Relaxed structures: Pnma PdGe(111) on Pnma TiSi(001)

2 cells of PdGe(111) on 4 of TiSi(001), with [01-1] along [010]; the film is strained by +0.9% and −0.9% in the plane and +0.2% along its normal. The learned potential PET-MAD placed the film on the substrate, for up to three pairs of terminations. DFT then relaxed up to 6 Å on each side of the interface, with the rest of the substrate held and the rest of the film rigid, and the same atoms of each slab alone.

The strained slab of Pnma PdGe(111) alone (40 Ge and 40 Pd atoms), relaxed in r2SCAN+rVV10:
80
Lattice="-7.2539 0 0 -3.6269 -12.9997 0 0 0 25.6" pbc="T T F"
Pd -7.534 -12.097 6.666
Pd -2.094 -5.597 6.666
Pd -10.481 -11.794 6.961
Pd -5.041 -5.294 6.961
Ge -3.434 -9.371 7.343
Ge -5.248 -2.872 7.343
Ge -5.377 -12.543 7.713
Ge -7.096 -10.029 7.736
Ge -7.191 -6.044 7.713
Ge -1.656 -3.529 7.735
Pd -5.654 -8.066 7.837
Pd -7.467 -1.566 7.837
Pd -8.593 -8.052 8.091
Pd -3.152 -1.552 8.09
Ge -3.521 -6.732 8.22
Ge -5.334 -0.232 8.22
Pd -9.191 -10.623 9.13
Pd -3.75 -4.124 9.13
Pd -4.872 -10.485 9.26
Pd -6.685 -3.985 9.26
Ge -5.168 -8.041 10.228
Ge -6.981 -1.541 10.227
Pd -7.305 -6.651 10.344
Pd -1.865 -0.151 10.344
Ge -7.011 -11.036 10.505
Ge -1.57 -4.536 10.505
Ge -8.8 -8.626 10.551
Ge -3.36 -2.126 10.551
Pd -3.054 -6.53 10.718
Pd -4.867 -0.031 10.718
Ge -3.416 -11.718 10.906
Ge -5.229 -5.218 10.906
Pd -3.683 -9.256 11.786
Pd -5.497 -2.756 11.786
Pd -6.667 -9.027 12.051
Pd -1.227 -2.527 12.051
Ge -6.934 -6.563 12.88
Ge -1.494 -0.063 12.88
Pd -7.287 -11.728 13.089
Pd -1.846 -5.228 13.089
Ge -3.3 -7.229 13.233
Ge -5.113 -0.729 13.233
Ge -8.805 -9.595 13.282
Ge -3.365 -3.095 13.282
Pd -10.26 -11.598 13.427
Pd -4.82 -5.098 13.427
Ge -5.172 -10.263 13.635
Ge -6.986 -3.763 13.635
Pd -5.441 -7.782 14.457
Pd -7.254 -1.282 14.457
Pd -8.412 -7.572 14.727
Pd -2.971 -1.072 14.727
Ge -6.884 -11.616 15.615
Ge -1.443 -5.116 15.615
Pd -9.042 -10.293 15.74
Pd -3.602 -3.793 15.74
Ge -10.484 -12.296 16.031
Ge -3.281 -8.15 16.017
Ge -5.043 -5.797 16.031
Ge -5.094 -1.65 16.017
Pd -4.754 -10.154 16.102
Pd -6.568 -3.654 16.102
Ge -6.942 -8.83 16.309
Ge -1.501 -2.33 16.309
Pd -5.41 -12.831 17.16
Pd -7.223 -6.331 17.16
Pd -8.326 -12.611 17.503
Pd -2.886 -6.112 17.503
Ge -8.523 -10.228 18.328
Ge -3.082 -3.728 18.328
Pd -3.406 -8.829 18.399
Pd -5.22 -2.329 18.399
Pd -6.34 -8.773 18.636
Pd -0.899 -2.273 18.636
Ge -4.825 -10.825 18.706
Ge -6.638 -4.326 18.706
Ge -5.032 -6.63 18.792
Ge -6.845 -0.13 18.792
Ge -8.567 -7.539 18.974
Ge -3.127 -1.039 18.974

The interface (40 Ge, 40 Pd, 40 Si and 40 Ti atoms), relaxed in r2SCAN+rVV10:
160
Lattice="-7.2539 0 0 -3.6269 -12.9997 0 0 0 38.4" pbc="T T F"
Si -8.162 -12.784 6.728
Si -4.535 -12.784 6.728
Si -8.162 -6.284 6.728
Si -4.535 -6.284 6.728
Ti -9.977 -11.092 6.826
Ti -6.35 -11.092 6.826
Ti -6.35 -4.592 6.826
Ti -2.723 -4.592 6.826
Si -8.163 -9.445 7.652
Si -4.536 -9.445 7.652
Si -4.536 -2.946 7.652
Si -0.909 -2.946 7.652
Ti -6.349 -7.617 7.888
Ti -2.722 -7.617 7.888
Ti -6.349 -1.117 7.888
Ti -2.722 -1.117 7.888
Ti -8.162 -11.836 9.176
Ti -4.535 -11.836 9.176
Si -9.975 -10.018 9.21
Si -6.348 -10.018 9.21
Ti -8.162 -5.337 9.176
Ti -4.535 -5.337 9.176
Si -6.348 -3.519 9.21
Si -2.721 -3.519 9.21
Ti -8.161 -8.597 10.335
Ti -4.534 -8.597 10.335
Si -6.348 -6.786 10.287
Si -2.721 -6.786 10.287
Ti -4.534 -2.097 10.335
Ti -0.907 -2.097 10.335
Si -6.348 -0.286 10.287
Si -2.721 -0.286 10.287
Ti -9.974 -10.892 11.623
Ti -6.347 -10.892 11.623
Ti -6.347 -4.393 11.623
Ti -2.72 -4.393 11.623
Si -8.161 -12.713 11.706
Si -4.534 -12.713 11.706
Si -8.161 -6.214 11.706
Si -4.534 -6.214 11.706
Si -8.161 -9.464 12.756
Si -4.534 -9.464 12.756
Ti -2.716 -7.654 12.823
Ti -6.34 -7.646 12.828
Si -4.534 -2.964 12.756
Si -0.907 -2.964 12.756
Ti -6.346 -1.148 12.831
Ti -2.722 -1.146 12.838
Ti -8.169 -11.866 14.118
Ti -4.56 -11.867 14.116
Ti -8.136 -5.364 14.129
Ti -4.546 -5.367 14.114
Si -9.974 -10.046 14.195
Si -6.342 -10.027 14.203
Si -6.355 -3.53 14.205
Si -2.727 -3.549 14.217
Si -2.704 -6.778 15.208
Si -6.39 -0.275 15.227
Ti -8.153 -8.616 15.347
Si -6.311 -6.816 15.257
Ti -4.568 -2.085 15.323
Si -2.744 -0.295 15.274
Ti -4.491 -8.629 15.392
Ti -0.936 -2.127 15.399
Ti -9.983 -10.885 16.589
Ti -6.347 -10.899 16.578
Ti -6.384 -4.398 16.589
Ti -2.727 -4.398 16.631
Si -8.22 -12.702 16.703
Si -4.584 -12.686 16.749
Si -8.102 -6.239 16.694
Si -4.486 -6.198 16.698
Ti -2.626 -7.76 17.631
Si -4.642 -2.998 17.68
Ti -6.462 -1.206 17.684
Si -8.065 -9.548 17.757
Si -4.476 -9.602 17.86
Ti -6.204 -7.622 17.923
Si -0.985 -3.074 17.859
Ti -2.835 -1.147 17.905
Ge -6.821 -11.458 19.114
Ge -1.943 -5.552 19.086
Ge -10.442 -12.262 19.414
Ge -5.362 -5.474 19.395
Pd -9.655 -9.927 19.52
Pd -3.485 -3.617 19.591
Pd -6.578 -3.304 19.645
Ge -4.884 -1.291 19.749
Ge -3.863 -7.617 19.835
Ge -7.509 -8.393 20.042
Pd -5.291 -9.648 20.117
Ge -1.489 -1.91 20.06
Pd -5.339 -12.495 20.8
Pd -7.434 -5.936 20.808
Pd -8.363 -12.164 21.116
Pd -3.166 -5.717 21.41
Ge -8.841 -9.794 21.957
Ge -3.239 -3.254 22.05
Ge -6.925 -3.892 22.209
Pd -5.388 -1.913 22.185
Pd -3.746 -8.421 22.262
Ge -10.518 -12.78 22.372
Ge -5.131 -10.517 22.439
Ge -5.355 -6.292 22.413
Pd -6.724 -8.352 22.557
Pd -1.141 -1.776 22.579
Ge -8.838 -6.974 22.799
Ge -3.298 -0.415 22.759
Pd -7.312 -10.975 23.627
Pd -1.759 -4.481 23.624
Pd -10.246 -10.762 23.915
Pd -4.792 -4.289 23.869
Ge -3.259 -8.296 24.727
Ge -5.072 -1.796 24.727
Pd -5.425 -6.961 24.936
Pd -7.238 -0.461 24.936
Ge -5.13 -11.328 25.129
Ge -6.878 -8.962 25.081
Ge -6.943 -4.828 25.129
Ge -1.438 -2.462 25.081
Pd -8.398 -6.831 25.274
Pd -2.958 -0.331 25.274
Ge -8.751 -11.996 25.482
Ge -3.31 -5.496 25.482
Pd -9.017 -9.531 26.312
Pd -3.577 -3.031 26.312
Pd -4.736 -9.323 26.613
Pd -6.549 -2.823 26.613
Ge -5 -6.854 27.443
Ge -6.813 -0.354 27.443
Pd -5.364 -12.034 27.632
Pd -7.177 -5.534 27.632
Ge -6.881 -9.93 27.813
Ge -1.441 -3.43 27.813
Ge -8.662 -7.534 27.852
Ge -3.222 -1.034 27.852
Pd -8.361 -11.909 27.989
Pd -2.921 -5.409 27.989
Ge -3.246 -10.527 28.165
Ge -5.059 -4.027 28.165
Pd -3.547 -8.069 29.075
Pd -5.36 -1.569 29.075
Pd -6.474 -7.928 29.189
Pd -1.034 -1.428 29.189
Ge -4.951 -11.855 30.135
Ge -6.764 -5.355 30.135
Pd -7.074 -10.483 30.273
Pd -1.633 -3.983 30.273
Ge -8.523 -12.49 30.588
Pd -10.086 -10.456 30.567
Ge -8.59 -8.503 30.574
Ge -3.083 -5.99 30.588
Pd -4.646 -3.957 30.567
Ge -3.149 -2.003 30.574
Ge -5.022 -9.153 31.015
Ge -6.835 -2.653 31.015
Pd -5.206 -6.742 31.394
Pd -7.019 -0.242 31.394
Pd -6.417 -12.953 31.74
Pd -8.23 -6.453 31.74

The strained slab of Pnma PdGe(111) alone (40 Ge and 40 Pd atoms), relaxed in r2SCAN+rVV10:
80
Lattice="-7.2539 0 0 -3.6269 -12.9997 0 0 0 25.6" pbc="T T F"
Ge -7.161 -10.95 6.623
Ge -1.721 -4.45 6.623
Ge -3.411 -11.896 6.849
Ge -5.224 -5.396 6.849
Ge -3.646 -7.714 6.855
Ge -5.46 -1.214 6.855
Pd -9.387 -9.749 6.98
Pd -3.946 -3.249 6.98
Pd -5.008 -9.738 7.205
Ge -7.149 -8.28 7.179
Pd -6.822 -3.239 7.205
Ge -1.709 -1.78 7.179
Pd -5.578 -12.423 8.095
Pd -7.391 -5.923 8.095
Pd -8.479 -12.211 8.431
Pd -3.038 -5.711 8.431
Ge -8.755 -9.724 9.306
Ge -3.315 -3.224 9.306
Pd -3.695 -8.407 9.48
Pd -5.508 -1.907 9.48
Ge -10.653 -12.789 9.58
Ge -5.163 -10.415 9.599
Ge -5.213 -6.289 9.58
Ge -6.976 -3.916 9.599
Pd -6.651 -8.3 9.805
Pd -1.211 -1.8 9.805
Ge -8.814 -6.979 9.968
Ge -3.374 -0.479 9.968
Pd -7.291 -10.994 10.875
Pd -1.851 -4.495 10.875
Pd -3.013 -10.784 11.126
Pd -4.827 -4.285 11.126
Ge -3.281 -8.303 11.963
Ge -5.095 -1.803 11.963
Pd -5.447 -6.968 12.172
Pd -7.261 -0.469 12.172
Ge -6.901 -8.969 12.316
Ge -1.46 -2.469 12.316
Ge -5.152 -11.335 12.365
Ge -6.966 -4.836 12.365
Pd -8.421 -6.838 12.51
Pd -2.981 -0.339 12.51
Ge -8.773 -12.003 12.718
Ge -3.333 -5.503 12.718
Pd -9.04 -9.539 13.548
Pd -3.599 -3.039 13.548
Pd -4.758 -9.33 13.849
Pd -6.572 -2.831 13.849
Ge -5.022 -6.861 14.679
Ge -6.836 -0.361 14.679
Pd -5.386 -12.041 14.868
Pd -7.2 -5.541 14.868
Ge -6.904 -9.937 15.048
Ge -1.464 -3.437 15.048
Ge -8.685 -7.541 15.088
Ge -3.244 -1.042 15.088
Pd -8.384 -11.916 15.225
Pd -2.943 -5.416 15.225
Ge -3.269 -10.534 15.401
Ge -5.082 -4.035 15.401
Pd -3.57 -8.076 16.311
Pd -5.383 -1.576 16.311
Pd -6.497 -7.935 16.425
Pd -1.056 -1.435 16.425
Ge -4.973 -11.862 17.371
Ge -6.787 -5.363 17.371
Pd -7.096 -10.49 17.509
Pd -1.656 -3.99 17.509
Ge -8.546 -12.497 17.824
Pd -10.109 -10.464 17.802
Ge -8.612 -8.511 17.81
Ge -3.106 -5.997 17.824
Pd -4.669 -3.964 17.802
Ge -3.172 -2.011 17.81
Ge -5.044 -9.16 18.251
Ge -6.858 -2.66 18.251
Pd -5.229 -6.749 18.63
Pd -7.042 -0.249 18.63
Pd -6.439 -12.96 18.976
Pd -8.253 -6.46 18.976

The interface (40 Ge, 40 Pd, 40 Si and 40 Ti atoms), relaxed in r2SCAN+rVV10:
160
Lattice="-7.2539 0 0 -3.6269 -12.9997 0 0 0 38.4" pbc="T T F"
Si -8.162 -12.784 6.804
Si -4.535 -12.784 6.804
Si -8.162 -6.284 6.804
Si -4.535 -6.284 6.804
Ti -9.977 -11.092 6.903
Ti -6.35 -11.092 6.903
Ti -6.35 -4.592 6.903
Ti -2.723 -4.592 6.903
Si -8.163 -9.445 7.729
Si -4.536 -9.445 7.729
Si -4.536 -2.946 7.729
Si -0.909 -2.946 7.729
Ti -6.349 -7.617 7.964
Ti -2.722 -7.617 7.964
Ti -6.349 -1.117 7.964
Ti -2.722 -1.117 7.964
Ti -8.162 -11.836 9.252
Ti -4.535 -11.836 9.252
Si -9.975 -10.018 9.287
Si -6.348 -10.018 9.287
Ti -8.162 -5.337 9.252
Ti -4.535 -5.337 9.252
Si -6.348 -3.519 9.287
Si -2.721 -3.519 9.287
Ti -8.161 -8.597 10.412
Ti -4.534 -8.597 10.412
Si -6.348 -6.786 10.363
Si -2.721 -6.786 10.363
Ti -4.534 -2.097 10.412
Ti -0.907 -2.097 10.412
Si -6.348 -0.286 10.363
Si -2.721 -0.286 10.363
Ti -9.974 -10.892 11.7
Ti -6.347 -10.892 11.7
Ti -6.347 -4.393 11.7
Ti -2.72 -4.393 11.7
Si -8.161 -12.713 11.783
Si -4.534 -12.713 11.783
Si -8.161 -6.214 11.783
Si -4.534 -6.214 11.783
Si -8.161 -9.464 12.832
Si -4.534 -9.464 12.832
Si -4.534 -2.964 12.832
Si -0.907 -2.964 12.832
Ti -6.347 -7.658 12.895
Ti -2.721 -7.662 12.891
Ti -6.344 -1.135 12.935
Ti -2.718 -1.133 12.935
Ti -8.167 -11.876 14.233
Ti -4.537 -11.875 14.245
Ti -8.171 -5.356 14.199
Ti -4.533 -5.356 14.197
Si -9.978 -10.051 14.272
Si -6.353 -10.055 14.284
Si -6.353 -3.531 14.254
Si -2.716 -3.523 14.255
Si -6.372 -6.798 15.296
Si -2.71 -6.817 15.299
Ti -8.176 -8.622 15.413
Ti -4.543 -8.605 15.409
Ti -4.535 -2.106 15.406
Si -6.348 -0.277 15.379
Si -2.722 -0.279 15.41
Ti -0.904 -2.094 15.452
Ti -6.376 -4.452 16.591
Ti -2.645 -4.442 16.58
Ti -6.406 -10.903 16.704
Ti -9.997 -10.806 16.689
Si -4.526 -6.246 16.702
Si -8.191 -6.227 16.825
Si -8.192 -12.721 16.986
Si -4.505 -12.715 17.001
Si -4.431 -3.264 17.723
Ti -6.241 -1.569 17.719
Si -8.167 -9.477 17.847
Si -4.654 -9.503 17.809
Ti -6.391 -7.663 17.77
Ti -2.766 -7.713 17.864
Si -0.896 -3.166 17.902
Ti -2.713 -1.323 17.912
Pd -4.577 -5.494 18.937
Pd -10.178 -12.362 19.046
Ge -6.541 -10.412 19.573
Ge -2.853 -9.927 19.57
Ge -5.14 -12.751 20.04
Pd -4.969 -8.392 19.982
Ge -6.756 -6.219 20.024
Ge -4.915 -3.034 20.026
Pd -8.116 -8.291 20.15
Ge -1.265 -4.089 20.152
Pd -7.277 -1.916 20.159
Ge -2.948 -6.817 20.438
Ge -4.878 -0.398 20.447
Pd -2.831 -1.727 20.607
Pd -8.596 -11.004 21.287
Pd -3.346 -4.491 21.444
Pd -4.428 -10.836 21.556
Pd -6.301 -4.307 21.695
Ge -4.713 -8.356 22.432
Ge -6.542 -1.786 22.538
Pd -6.885 -6.994 22.605
Ge -8.347 -8.983 22.73
Pd -1.413 -0.446 22.706
Ge -6.552 -11.322 22.808
Ge -8.419 -4.87 22.905
Pd -2.609 -6.877 22.994
Ge -2.889 -2.483 22.974
Pd -4.416 -0.343 22.997
Ge -10.169 -11.96 23.179
Ge -4.8 -5.598 23.237
Pd -3.229 -9.54 24.042
Pd -5.074 -3.068 24.086
Pd -6.22 -9.322 24.333
Pd -8.005 -2.833 24.383
Ge -6.484 -6.856 25.178
Ge -1.044 -0.356 25.178
Pd -6.837 -12.021 25.388
Pd -8.65 -5.521 25.388
Ge -2.85 -7.522 25.532
Ge -4.663 -1.022 25.532
Ge -8.355 -9.888 25.58
Ge -2.915 -3.388 25.58
Pd -9.81 -11.891 25.725
Pd -4.37 -5.391 25.725
Ge -4.722 -10.556 25.933
Ge -6.536 -4.056 25.933
Pd -4.989 -8.091 26.763
Pd -6.802 -1.591 26.763
Pd -7.971 -7.87 27.028
Pd -2.531 -1.37 27.028
Ge -6.423 -11.899 27.887
Ge -8.236 -5.399 27.887
Pd -8.585 -10.567 28.059
Pd -3.145 -4.067 28.059
Ge -10.049 -12.573 28.294
Ge -2.845 -8.46 28.297
Ge -4.609 -6.073 28.294
Ge -4.658 -1.96 28.297
Pd -4.319 -10.443 28.449
Pd -6.133 -3.943 28.449
Ge -6.486 -9.092 28.625
Ge -1.045 -2.592 28.625
Pd -6.77 -6.641 29.422
Pd -1.329 -0.141 29.422
Pd -7.918 -12.935 29.696
Pd -2.478 -6.435 29.696
Ge -8.111 -10.409 30.599
Ge -2.671 -3.91 30.599
Pd -2.946 -9.045 30.754
Pd -4.759 -2.545 30.754
Pd -5.895 -8.997 30.967
Pd -7.709 -2.497 30.967
Ge -4.163 -11.144 31.098
Ge -4.581 -6.892 31.067
Ge -5.976 -4.644 31.098
Ge -6.395 -0.392 31.067
Ge -8.099 -7.702 31.397
Ge -2.659 -1.202 31.397
Pd -6.39 -11.756 31.678
Pd -8.204 -5.256 31.678

The strained slab of Pnma PdGe(111) alone (40 Ge and 40 Pd atoms), relaxed in r2SCAN+rVV10:
80
Lattice="-7.2539 0 0 -3.6269 -12.9997 0 0 0 25.6" pbc="T T F"
Pd -10.286 -12.098 6.634
Pd -4.846 -5.598 6.634
Ge -3.144 -9.646 6.969
Ge -4.958 -3.146 6.969
Ge -5.238 -12.802 7.234
Ge -7.052 -6.302 7.234
Ge -6.625 -10.476 7.292
Ge -1.185 -3.976 7.292
Pd -5.327 -8.351 7.409
Pd -7.141 -1.851 7.409
Pd -8.244 -8.391 7.61
Ge -3.064 -6.936 7.641
Pd -2.804 -1.891 7.61
Ge -4.877 -0.437 7.641
Pd -8.755 -10.98 8.638
Pd -3.314 -4.481 8.638
Pd -4.457 -10.766 8.907
Pd -6.27 -4.266 8.908
Ge -4.741 -8.319 9.75
Ge -6.554 -1.819 9.75
Pd -6.915 -6.984 9.9
Pd -1.475 -0.484 9.9
Ge -6.614 -11.365 10.055
Ge -8.39 -8.965 10.065
Ge -8.428 -4.865 10.055
Ge -2.949 -2.465 10.065
Pd -2.642 -6.865 10.249
Pd -4.455 -0.365 10.25
Ge -10.243 -12.05 10.446
Ge -4.802 -5.55 10.446
Pd -3.264 -9.559 11.33
Pd -5.077 -3.059 11.33
Pd -6.243 -9.352 11.588
Pd -0.802 -2.853 11.588
Ge -6.506 -6.869 12.417
Ge -1.066 -0.369 12.417
Pd -6.859 -12.034 12.627
Pd -8.672 -5.535 12.627
Ge -8.378 -9.902 12.819
Ge -2.872 -7.536 12.771
Ge -2.937 -3.402 12.819
Ge -4.686 -1.036 12.771
Pd -9.832 -11.905 12.964
Pd -4.392 -5.405 12.964
Ge -4.744 -10.569 13.172
Ge -6.558 -4.069 13.172
Pd -5.011 -8.105 14.002
Pd -6.824 -1.605 14.002
Pd -7.994 -7.884 14.267
Pd -2.553 -1.384 14.267
Ge -6.445 -11.912 15.126
Ge -8.258 -5.412 15.126
Pd -8.607 -10.581 15.299
Pd -3.167 -4.081 15.299
Ge -10.072 -12.586 15.533
Ge -2.867 -8.473 15.537
Ge -4.631 -6.086 15.533
Ge -4.68 -1.974 15.537
Pd -4.341 -10.456 15.689
Pd -6.155 -3.957 15.689
Ge -6.508 -9.105 15.865
Ge -1.068 -2.605 15.865
Pd -6.792 -6.654 16.661
Pd -1.352 -0.154 16.661
Pd -7.94 -12.949 16.935
Pd -2.5 -6.449 16.935
Ge -8.133 -10.423 17.838
Ge -2.693 -3.923 17.838
Pd -2.968 -9.058 17.994
Pd -4.781 -2.558 17.994
Pd -5.918 -9.011 18.207
Pd -7.731 -2.511 18.207
Ge -4.185 -11.158 18.337
Ge -4.604 -6.906 18.306
Ge -5.999 -4.658 18.337
Ge -6.417 -0.406 18.306
Ge -8.121 -7.715 18.636
Ge -2.681 -1.215 18.636
Pd -6.412 -11.77 18.918
Pd -8.226 -5.27 18.918
